Relaxed crystal structures

Zr3NiP2 (Pnma), relaxed in r2SCAN:
{"group": "Pnma", "cell": {"a": 10.499, "b": 3.674, "c": 10.432}, "sites": [["Zr", "4c", 0.0526, 0.25, 0.1214], ["Zr", "4c", 0.2048, 0.25, 0.7955], ["Zr", "4c", 0.3795, 0.25, 0.0654], ["Ni", "4c", 0.129, 0.25, 0.3771], ["P", "4c", 0.3091, 0.25, 0.4954], ["P", "4c", 0.4705, 0.25, 0.8132]]}

Zr5CdP4Te2 (P-3m1), relaxed in r2SCAN:
{"group": "P-3m1", "cell": {"a": 3.799, "c": 20.95}, "sites": [["Cd", "1a", 0, 0, 0], ["Te", "2d", "1/3", "2/3", 0.1247], ["Zr", "2d", "2/3", "1/3", 0.2167], ["P", "2c", 0, 0, 0.2846], ["Zr", "2d", "1/3", "2/3", 0.3554], ["P", "2d", "2/3", "1/3", 0.4285], ["Zr", "1b", 0, 0, 0.5]]}

KZr4Ni2P3Te2 (R-3m), relaxed in r2SCAN:
{"group": "R-3m", "cell": {"a": 3.851, "c": 56.042}, "sites": [["K", "3b", 0, 0, 0.5], ["P", "3a", 0, 0, 0], ["Zr", "6c", 0, 0, 0.3088], ["Ni", "6c", 0, 0, 0.0549], ["P", "6c", 0, 0, 0.3908], ["Zr", "6c", 0, 0, 0.2467], ["Te", "6c", 0, 0, 0.1203]]}

Zr5Cd4PbB8 (P-3m1), relaxed in r2SCAN:
{"group": "P-3m1", "cell": {"a": 3.188, "c": 29.933}, "sites": [["Zr", "1a", 0, 0, 0], ["Zr", "2c", 0, 0, 0.1183], ["Zr", "2c", 0, 0, 0.2344], ["B", "2d", "1/3", "2/3", 0.0591], ["B", "2d", "2/3", "1/3", 0.0592], ["B", "2d", "1/3", "2/3", 0.1775], ["B", "2d", "2/3", "1/3", 0.1777], ["Cd", "2d", "1/3", "2/3", 0.3194], ["Cd", "2d", "2/3", "1/3", 0.4026], ["Pb", "1b", 0, 0, 0.5]]}

Zr5Cd4PbB8 (P-6m2), relaxed in r2SCAN:
{"group": "P-6m2", "cell": {"a": 3.194, "c": 29.763}, "sites": [["Zr", "1a", 0, 0, 0], ["Zr", "2g", 0, 0, 0.1189], ["Zr", "2g", 0, 0, 0.2355], ["B", "2h", "1/3", "2/3", 0.0594], ["B", "2i", "2/3", "1/3", 0.0594], ["B", "2h", "1/3", "2/3", 0.1784], ["B", "2i", "2/3", "1/3", 0.1786], ["Cd", "2h", "1/3", "2/3", 0.3203], ["Cd", "2g", 0, 0, 0.4025], ["Pb", "1d", "1/3", "2/3", 0.5]]}

LiZr3Cd3TlB4 (P3m1), relaxed in r2SCAN:
{"group": "P3m1", "cell": {"a": 3.201, "c": 21.742}, "sites": [["Zr", "1a", 0, 0, 0], ["Zr", "1a", 0, 0, 0.1596], ["Zr", "1a", 0, 0, 0.8408], ["B", "1b", "1/3", "2/3", 0.0815], ["B", "1c", "2/3", "1/3", 0.0819], ["B", "1b", "1/3", "2/3", 0.9186], ["B", "1c", "2/3", "1/3", 0.9186], ["Cd", "1b", "1/3", "2/3", 0.2777], ["Li", "1a", 0, 0, 0.3863], ["Cd", "1b", "1/3", "2/3", 0.4892], ["Cd", "1a", 0, 0, 0.6042], ["Tl", "1b", "1/3", "2/3", 0.723]]}

Zr3Cd2B4 (P-3m1), relaxed in r2SCAN:
{"group": "P-3m1", "cell": {"a": 3.187, "c": 29.138}, "sites": [["Zr", "2d", "1/3", "2/3", 0.0482], ["Zr", "2d", "1/3", "2/3", 0.1688], ["Zr", "2d", "1/3", "2/3", 0.2878], ["B", "2c", 0, 0, 0.1074], ["B", "2d", "2/3", "1/3", 0.1075], ["B", "2c", 0, 0, 0.2296], ["B", "2d", "2/3", "1/3", 0.2295], ["Cd", "2d", "2/3", "1/3", 0.3749], ["Cd", "2d", "1/3", "2/3", 0.4584]]}

Zr5Cd4PbB8 (P3m1), relaxed in r2SCAN:
{"group": "P3m1", "cell": {"a": 3.188, "c": 30.011}, "sites": [["Zr", "1a", 0, 0, 0], ["Zr", "1a", 0, 0, 0.1181], ["Zr", "1a", 0, 0, 0.2337], ["Zr", "1a", 0, 0, 0.882], ["Zr", "1a", 0, 0, 0.7662], ["B", "1b", "1/3", "2/3", 0.059], ["B", "1c", "2/3", "1/3", 0.059], ["B", "1b", "1/3", "2/3", 0.177], ["B", "1c", "2/3", "1/3", 0.1773], ["B", "1b", "1/3", "2/3", 0.941], ["B", "1c", "2/3", "1/3", 0.941], ["B", "1b", "1/3", "2/3", 0.8229], ["B", "1c", "2/3", "1/3", 0.8227], ["Pb", "1b", "1/3", "2/3", 0.324], ["Cd", "1a", 0, 0, 0.432], ["Cd", "1b", "1/3", "2/3", 0.5176], ["Cd", "1a", 0, 0, 0.6005], ["Cd", "1b", "1/3", "2/3", 0.6819]]}

Zr5Cd4SnB8 (P3m1), relaxed in r2SCAN:
{"group": "P3m1", "cell": {"a": 3.192, "c": 29.09}, "sites": [["Zr", "1a", 0, 0, 0], ["Zr", "1a", 0, 0, 0.1216], ["Zr", "1a", 0, 0, 0.2415], ["Zr", "1a", 0, 0, 0.8781], ["Zr", "1a", 0, 0, 0.7588], ["B", "1b", "1/3", "2/3", 0.0608], ["B", "1c", "2/3", "1/3", 0.0608], ["B", "1b", "1/3", "2/3", 0.1824], ["B", "1c", "2/3", "1/3", 0.1827], ["B", "1b", "1/3", "2/3", 0.9391], ["B", "1c", "2/3", "1/3", 0.939], ["B", "1b", "1/3", "2/3", 0.8173], ["B", "1c", "2/3", "1/3", 0.8171], ["Sn", "1b", "1/3", "2/3", 0.3277], ["Cd", "1a", 0, 0, 0.421], ["Cd", "1b", "1/3", "2/3", 0.5051], ["Cd", "1a", 0, 0, 0.5892], ["Cd", "1b", "1/3", "2/3", 0.6723]]}

Zr5Cd4SnB8 (R3m), relaxed in r2SCAN:
{"group": "R3m", "cell": {"a": 3.194, "c": 87.176}, "sites": [["Zr", "3a", 0, 0, 0], ["Zr", "3a", 0, 0, 0.0406], ["Zr", "3a", 0, 0, 0.0805], ["Zr", "3a", 0, 0, 0.9594], ["Zr", "3a", 0, 0, 0.9195], ["B", "3a", 0, 0, 0.3536], ["B", "3a", 0, 0, 0.687], ["B", "3a", 0, 0, 0.3943], ["B", "3a", 0, 0, 0.7275], ["B", "3a", 0, 0, 0.313], ["B", "3a", 0, 0, 0.6463], ["B", "3a", 0, 0, 0.2723], ["B", "3a", 0, 0, 0.6057], ["Sn", "3a", 0, 0, 0.7756], ["Cd", "3a", 0, 0, 0.8082], ["Cd", "3a", 0, 0, 0.5021], ["Cd", "3a", 0, 0, 0.863], ["Cd", "3a", 0, 0, 0.5574]]}

Zr5Cd4PbB8 (R3m), relaxed in r2SCAN:
{"group": "R3m", "cell": {"a": 3.202, "c": 87.62}, "sites": [["Zr", "3a", 0, 0, 0], ["Zr", "3a", 0, 0, 0.0403], ["Zr", "3a", 0, 0, 0.0799], ["Zr", "3a", 0, 0, 0.9596], ["Zr", "3a", 0, 0, 0.9201], ["B", "3a", 0, 0, 0.3535], ["B", "3a", 0, 0, 0.6868], ["B", "3a", 0, 0, 0.3939], ["B", "3a", 0, 0, 0.7271], ["B", "3a", 0, 0, 0.3131], ["B", "3a", 0, 0, 0.6465], ["B", "3a", 0, 0, 0.2727], ["B", "3a", 0, 0, 0.6061], ["Pb", "3a", 0, 0, 0.7761], ["Cd", "3a", 0, 0, 0.8096], ["Cd", "3a", 0, 0, 0.5034], ["Cd", "3a", 0, 0, 0.8641], ["Cd", "3a", 0, 0, 0.5581]]}

Zr5Cd4SnB8 (R3m), relaxed in PBEsol:
{"group": "R3m", "cell": {"a": 3.175, "c": 86.162}, "sites": [["Zr", "3a", 0, 0, 0], ["Zr", "3a", 0, 0, 0.0406], ["Zr", "3a", 0, 0, 0.0805], ["Zr", "3a", 0, 0, 0.9594], ["Zr", "3a", 0, 0, 0.9195], ["B", "3a", 0, 0, 0.3536], ["B", "3a", 0, 0, 0.687], ["B", "3a", 0, 0, 0.3943], ["B", "3a", 0, 0, 0.7276], ["B", "3a", 0, 0, 0.313], ["B", "3a", 0, 0, 0.6464], ["B", "3a", 0, 0, 0.2723], ["B", "3a", 0, 0, 0.6057], ["Sn", "3a", 0, 0, 0.7758], ["Cd", "3a", 0, 0, 0.8084], ["Cd", "3a", 0, 0, 0.5022], ["Cd", "3a", 0, 0, 0.8631], ["Cd", "3a", 0, 0, 0.5574]]}
